Relaxed structures from a DFT study of Al3Sc (Pm-3m); L12 structure, in shear on (111) along [1-10]

They can include metastable forms, forms that only their symmetry keeps from distorting, and reference structures, such as a clean host or a free molecule. Many lattices were held, and may come from another functional.

The crystal (Al3Sc), relaxed in r2SCAN with its shear strain held at 1.4% and its other strains free:
{"group": "P-1", "cell": {"a": 4.059, "b": 4.084, "c": 4.106, "alpha": 90.33, "beta": 90.01, "gamma": 90.3}, "sites": [["Al", "1e", 0.5, 0.5, 0], ["Al", "1f", 0.5, 0, 0.5], ["Al", "1g", 0, 0.5, 0.5], ["Sc", "1a", 0, 0, 0]]}

The crystal (Al3Sc), relaxed in r2SCAN with its shear strain held at 3.5% and its other strains free:
{"group": "P-1", "cell": {"a": 4.024, "b": 4.088, "c": 4.142, "alpha": 90.87, "beta": 90.06, "gamma": 90.74}, "sites": [["Al", "1e", 0.5, 0.5, 0], ["Al", "1f", 0.5, 0, 0.5], ["Al", "1g", 0, 0.5, 0.5], ["Sc", "1a", 0, 0, 0]]}

The crystal (Al3Sc), relaxed in r2SCAN with its shear strain held at 7% and its other strains free:
{"group": "P-1", "cell": {"a": 3.967, "b": 4.1, "c": 4.202, "alpha": 91.89, "beta": 90.22, "gamma": 91.32}, "sites": [["Al", "1e", 0.5, 0.5, 0], ["Al", "1f", 0.5, 0, 0.5], ["Al", "1g", 0, 0.5, 0.5], ["Sc", "1a", 0, 0, 0]]}

The crystal (Al3Sc), relaxed in r2SCAN with its shear strain held at 10.5% and its other strains free:
{"group": "P-1", "cell": {"a": 3.914, "b": 4.121, "c": 4.261, "alpha": 93.2, "beta": 90.42, "gamma": 91.63}, "sites": [["Al", "1e", 0.5, 0.5, 0], ["Al", "1f", 0.5, 0, 0.5], ["Al", "1g", 0, 0.5, 0.5], ["Sc", "1a", 0, 0, 0]]}

The crystal (Al3Sc), relaxed in r2SCAN with its shear strain held at 14% and its other strains free:
{"group": "P-1", "cell": {"a": 3.862, "b": 4.154, "c": 4.32, "alpha": 94.74, "beta": 90.64, "gamma": 91.7}, "sites": [["Al", "1e", 0.5, 0.5, 0], ["Al", "1f", 0.5, 0, 0.5], ["Al", "1g", 0, 0.5, 0.5], ["Sc", "1a", 0, 0, 0]]}

The crystal (Al3Sc), relaxed in r2SCAN with its shear strain held at 17.5% and its other strains free:
{"group": "P-1", "cell": {"a": 3.806, "b": 4.207, "c": 4.371, "alpha": 96.32, "beta": 90.84, "gamma": 91.7}, "sites": [["Al", "1e", 0.5, 0.5, 0], ["Al", "1f", 0.5, 0, 0.5], ["Al", "1g", 0, 0.5, 0.5], ["Sc", "1a", 0, 0, 0]]}

The crystal (Al3Sc), relaxed in r2SCAN with its shear strain held at 24.5% and its other strains free:
{"group": "P-1", "cell": {"a": 3.668, "b": 4.344, "c": 4.469, "alpha": 99.05, "beta": 90.99, "gamma": 91.29}, "sites": [["Al", "1e", 0.5, 0.5, 0], ["Al", "1f", 0.5, 0, 0.5], ["Al", "1g", 0, 0.5, 0.5], ["Sc", "1a", 0, 0, 0]]}

The crystal (Al3Sc), relaxed in r2SCAN with its shear strain held at 22.75% and its other strains free:
{"group": "P-1", "cell": {"a": 3.714, "b": 4.297, "c": 4.448, "alpha": 98.47, "beta": 91.11, "gamma": 91.55}, "sites": [["Al", "1e", 0.5, 0.5, 0], ["Al", "1f", 0.5, 0, 0.5], ["Al", "1g", 0, 0.5, 0.5], ["Sc", "1a", 0, 0, 0]]}

The crystal (Al3Sc), relaxed in r2SCAN with its shear strain held at 19.91% and its other strains free:
{"group": "P-1", "cell": {"a": 3.766, "b": 4.245, "c": 4.407, "alpha": 97.33, "beta": 90.99, "gamma": 91.67}, "sites": [["Al", "1e", 0.5, 0.5, 0], ["Al", "1f", 0.5, 0, 0.5], ["Al", "1g", 0, 0.5, 0.5], ["Sc", "1a", 0, 0, 0]]}

The crystal (Al3Sc), relaxed in r2SCAN with its shear strain held at 21% and its other strains free:
{"group": "P-1", "cell": {"a": 3.747, "b": 4.264, "c": 4.423, "alpha": 97.78, "beta": 91.04, "gamma": 91.64}, "sites": [["Al", "1e", 0.5, 0.5, 0], ["Al", "1f", 0.5, 0, 0.5], ["Al", "1g", 0, 0.5, 0.5], ["Sc", "1a", 0, 0, 0]]}

The crystal (Al3Sc), relaxed in PBEsol with its shear strain held at 1.4% and its other strains free:
{"group": "P-1", "cell": {"a": 4.049, "b": 4.074, "c": 4.096, "alpha": 90.33, "beta": 90.01, "gamma": 90.3}, "sites": [["Al", "1e", 0.5, 0.5, 0], ["Al", "1f", 0.5, 0, 0.5], ["Al", "1g", 0, 0.5, 0.5], ["Sc", "1a", 0, 0, 0]]}

The crystal (Al3Sc), relaxed in PBEsol with its shear strain held at 3.5% and its other strains free:
{"group": "P-1", "cell": {"a": 4.015, "b": 4.078, "c": 4.132, "alpha": 90.87, "beta": 90.06, "gamma": 90.74}, "sites": [["Al", "1e", 0.5, 0.5, 0], ["Al", "1f", 0.5, 0, 0.5], ["Al", "1g", 0, 0.5, 0.5], ["Sc", "1a", 0, 0, 0]]}

The crystal (Al3Sc), relaxed in PBEsol with its shear strain held at 7% and its other strains free:
{"group": "P-1", "cell": {"a": 3.958, "b": 4.09, "c": 4.192, "alpha": 91.9, "beta": 90.23, "gamma": 91.32}, "sites": [["Al", "1e", 0.5, 0.5, 0], ["Al", "1f", 0.5, 0, 0.5], ["Al", "1g", 0, 0.5, 0.5], ["Sc", "1a", 0, 0, 0]]}

The crystal (Al3Sc), relaxed in PBEsol with its shear strain held at 10.5% and its other strains free:
{"group": "P-1", "cell": {"a": 3.905, "b": 4.112, "c": 4.251, "alpha": 93.21, "beta": 90.44, "gamma": 91.63}, "sites": [["Al", "1e", 0.5, 0.5, 0], ["Al", "1f", 0.5, 0, 0.5], ["Al", "1g", 0, 0.5, 0.5], ["Sc", "1a", 0, 0, 0]]}

The crystal (Al3Sc), relaxed in PBEsol with its shear strain held at 14% and its other strains free:
{"group": "P-1", "cell": {"a": 3.854, "b": 4.143, "c": 4.311, "alpha": 94.76, "beta": 90.64, "gamma": 91.68}, "sites": [["Al", "1e", 0.5, 0.5, 0], ["Al", "1f", 0.5, 0, 0.5], ["Al", "1g", 0, 0.5, 0.5], ["Sc", "1a", 0, 0, 0]]}

The crystal (Al3Sc), relaxed in PBEsol with its shear strain held at 17.5% and its other strains free:
{"group": "P-1", "cell": {"a": 3.798, "b": 4.197, "c": 4.362, "alpha": 96.35, "beta": 90.85, "gamma": 91.67}, "sites": [["Al", "1e", 0.5, 0.5, 0], ["Al", "1f", 0.5, 0, 0.5], ["Al", "1g", 0, 0.5, 0.5], ["Sc", "1a", 0, 0, 0]]}

The crystal (Al3Sc), relaxed in PBEsol with its shear strain held at 21% and its other strains free:
{"group": "P-1", "cell": {"a": 3.74, "b": 4.255, "c": 4.414, "alpha": 97.83, "beta": 91.03, "gamma": 91.59}, "sites": [["Al", "1e", 0.5, 0.5, 0], ["Al", "1f", 0.5, 0, 0.5], ["Al", "1g", 0, 0.5, 0.5], ["Sc", "1a", 0, 0, 0]]}

The crystal (Al3Sc), relaxed in PBEsol with its shear strain held at 24.5% and its other strains free:
{"group": "P-1", "cell": {"a": 3.661, "b": 4.338, "c": 4.46, "alpha": 99.09, "beta": 90.96, "gamma": 91.24}, "sites": [["Al", "1e", 0.5, 0.5, 0], ["Al", "1f", 0.5, 0, 0.5], ["Al", "1g", 0, 0.5, 0.5], ["Sc", "1a", 0, 0, 0]]}

The crystal (Al3Sc), relaxed in PBEsol with its shear strain held at 22.75% and its other strains free:
{"group": "P-1", "cell": {"a": 3.706, "b": 4.291, "c": 4.438, "alpha": 98.51, "beta": 91.08, "gamma": 91.49}, "sites": [["Al", "1e", 0.5, 0.5, 0], ["Al", "1f", 0.5, 0, 0.5], ["Al", "1g", 0, 0.5, 0.5], ["Sc", "1a", 0, 0, 0]]}

The crystal (Al3Sc), relaxed in PBEsol with its shear strain held at 21.88% and its other strains free:
{"group": "P-1", "cell": {"a": 3.725, "b": 4.271, "c": 4.427, "alpha": 98.18, "beta": 91.08, "gamma": 91.56}, "sites": [["Al", "1e", 0.5, 0.5, 0], ["Al", "1f", 0.5, 0, 0.5], ["Al", "1g", 0, 0.5, 0.5], ["Sc", "1a", 0, 0, 0]]}

The crystal (Al3Sc), relaxed in PBEsol with its shear strain held at 19.73% and its other strains free:
{"group": "P-1", "cell": {"a": 3.762, "b": 4.234, "c": 4.395, "alpha": 97.3, "beta": 90.98, "gamma": 91.63}, "sites": [["Al", "1e", 0.5, 0.5, 0], ["Al", "1f", 0.5, 0, 0.5], ["Al", "1g", 0, 0.5, 0.5], ["Sc", "1a", 0, 0, 0]]}

The crystal (Al3Sc), relaxed in RPBE with its shear strain held at 1.4% and its other strains free:
{"group": "P-1", "cell": {"a": 4.112, "b": 4.137, "c": 4.159, "alpha": 90.34, "beta": 90.01, "gamma": 90.32}, "sites": [["Al", "1e", 0.5, 0.5, 0], ["Al", "1f", 0.5, 0, 0.5], ["Al", "1g", 0, 0.5, 0.5], ["Sc", "1a", 0, 0, 0]]}

The crystal (Al3Sc), relaxed in RPBE with its shear strain held at 3.5% and its other strains free:
{"group": "P-1", "cell": {"a": 4.078, "b": 4.14, "c": 4.195, "alpha": 90.89, "beta": 90.06, "gamma": 90.76}, "sites": [["Al", "1e", 0.5, 0.5, 0], ["Al", "1f", 0.5, 0, 0.5], ["Al", "1g", 0, 0.5, 0.5], ["Sc", "1a", 0, 0, 0]]}

The crystal (Al3Sc), relaxed in RPBE with its shear strain held at 7% and its other strains free:
{"group": "P-1", "cell": {"a": 4.022, "b": 4.154, "c": 4.255, "alpha": 91.95, "beta": 90.22, "gamma": 91.37}, "sites": [["Al", "1e", 0.5, 0.5, 0], ["Al", "1f", 0.5, 0, 0.5], ["Al", "1g", 0, 0.5, 0.5], ["Sc", "1a", 0, 0, 0]]}

The crystal (Al3Sc), relaxed in RPBE with its shear strain held at 10.5% and its other strains free:
{"group": "P-1", "cell": {"a": 3.97, "b": 4.175, "c": 4.316, "alpha": 93.35, "beta": 90.44, "gamma": 91.64}, "sites": [["Al", "1e", 0.5, 0.5, 0], ["Al", "1f", 0.5, 0, 0.5], ["Al", "1g", 0, 0.5, 0.5], ["Sc", "1a", 0, 0, 0]]}

The crystal (Al3Sc), relaxed in RPBE with its shear strain held at 14% and its other strains free:
{"group": "P-1", "cell": {"a": 3.92, "b": 4.209, "c": 4.376, "alpha": 94.96, "beta": 90.63, "gamma": 91.68}, "sites": [["Al", "1e", 0.5, 0.5, 0], ["Al", "1f", 0.5, 0, 0.5], ["Al", "1g", 0, 0.5, 0.5], ["Sc", "1a", 0, 0, 0]]}

The crystal (Al3Sc), relaxed in RPBE with its shear strain held at 17.5% and its other strains free:
{"group": "P-1", "cell": {"a": 3.863, "b": 4.267, "c": 4.426, "alpha": 96.59, "beta": 90.81, "gamma": 91.66}, "sites": [["Al", "1e", 0.5, 0.5, 0], ["Al", "1f", 0.5, 0, 0.5], ["Al", "1g", 0, 0.5, 0.5], ["Sc", "1a", 0, 0, 0]]}

The crystal (Al3Sc), relaxed in RPBE with its shear strain held at 24.5% and its other strains free:
{"group": "P-1", "cell": {"a": 3.73, "b": 4.402, "c": 4.529, "alpha": 99.36, "beta": 90.98, "gamma": 91.28}, "sites": [["Al", "1e", 0.5, 0.5, 0], ["Al", "1f", 0.5, 0, 0.5], ["Al", "1g", 0, 0.5, 0.5], ["Sc", "1a", 0, 0, 0]]}

The crystal (Al3Sc), relaxed in RPBE with its shear strain held at 22.75% and its other strains free:
{"group": "P-1", "cell": {"a": 3.774, "b": 4.358, "c": 4.506, "alpha": 98.77, "beta": 91.07, "gamma": 91.5}, "sites": [["Al", "1e", 0.5, 0.5, 0], ["Al", "1f", 0.5, 0, 0.5], ["Al", "1g", 0, 0.5, 0.5], ["Sc", "1a", 0, 0, 0]]}

The crystal (Al3Sc), relaxed in RPBE with its shear strain held at 20.02% and its other strains free:
{"group": "P-1", "cell": {"a": 3.822, "b": 4.307, "c": 4.465, "alpha": 97.66, "beta": 90.96, "gamma": 91.62}, "sites": [["Al", "1e", 0.5, 0.5, 0], ["Al", "1f", 0.5, 0, 0.5], ["Al", "1g", 0, 0.5, 0.5], ["Sc", "1a", 0, 0, 0]]}

The crystal (Al3Sc), relaxed in RPBE with its shear strain held at 21% and its other strains free:
{"group": "P-1", "cell": {"a": 3.806, "b": 4.324, "c": 4.48, "alpha": 98.07, "beta": 91.01, "gamma": 91.59}, "sites": [["Al", "1e", 0.5, 0.5, 0], ["Al", "1f", 0.5, 0, 0.5], ["Al", "1g", 0, 0.5, 0.5], ["Sc", "1a", 0, 0, 0]]}
